Relaxed point defects in Ag3AsSe4 (Pmn21)

Each is one defect in a periodic cell, named by the atoms that it adds and removes. Nearby atoms may have rearranged, and its site needn't be the most stable one. Unless it was free, the lattice is the bulk crystal's, which may come from another functional.

One Ag vacancy (Ag23As8Se32), relaxed in r2SCAN+rVV10:
63
Lattice="7.9753 7.4079 -6.6659 7.9753 -7.4079 -6.6659 -7.9753 -7.4079 -6.6659" pbc="T T T"
Ag 6.186 -5.354 -17.075
Ag 3.908 -8.721 -16.203
Se 8.28 -6.612 -16.196
Se 3.936 -6.116 -15.894
Ag 5.676 -2.224 -13.767
Ag 13.54 -2.071 -13.793
Ag 5.589 -9.511 -13.682
Ag 10.35 -2.198 -13.746
Ag 2.371 -2.048 -13.741
Ag 2.382 -9.728 -13.603
Ag 8.057 -6.383 -13.557
As 4.021 -5.975 -13.538
Ag 0.194 -13.604 -12.948
Ag 0.037 -6.126 -12.881
Se 5.979 -4.816 -12.931
Se 10.056 -4.769 -12.809
Se 2.193 -4.648 -12.846
Se 0.031 -8.726 -12.576
Se -0.017 -1.416 -12.623
Se 8.005 -1.384 -12.558
Se 2.299 -12.165 -12.493
Se 3.938 -8.032 -12.367
Se 4.102 -0.646 -12.449
Se 11.927 -0.618 -12.397
Ag -1.594 -5.28 -10.367
Ag 1.548 -5.274 -10.355
Ag 6.171 -5.261 -10.366
Ag 6.195 2.019 -10.35
Ag 9.552 2.132 -10.391
Ag 9.597 -5.376 -10.333
As 0.01 -1.382 -10.26
As -0.019 -8.916 -10.218
As 7.942 -1.477 -10.198
Se -1.965 -10.136 -9.648
Ag 3.819 -8.793 -9.552
Ag -4.034 -8.552 -9.574
Se 1.881 -2.658 -9.583
Se 5.988 -2.658 -9.601
Ag 3.949 -0.994 -9.64
Se 1.728 -10.33 -9.541
Se 9.757 -2.794 -9.458
Se -1.847 -2.664 -9.525
Se 3.898 -6.174 -9.255
Se -3.987 -5.97 -9.204
Se 3.803 1.575 -9.213
Se 7.858 -6.781 -9.078
Se 7.948 0.594 -9.061
Se -0.035 -6.858 -9.038
Ag 5.663 -2.143 -7.052
Ag 2.424 -2.015 -7.111
As 4.01 -5.972 -6.907
As 4.004 1.495 -6.888
As -3.946 -5.933 -6.836
Se 5.947 -4.767 -6.315
Ag 0.114 -6.206 -6.221
Se -2.022 -4.718 -6.227
Se 2.196 -4.639 -6.205
Se 5.864 2.772 -6.191
Se 0.018 -1.429 -5.959
Se 4.067 -0.579 -5.742
As -0.054 -1.417 -3.592
Se -1.907 -2.734 -2.944
Se 1.822 -2.677 -2.896
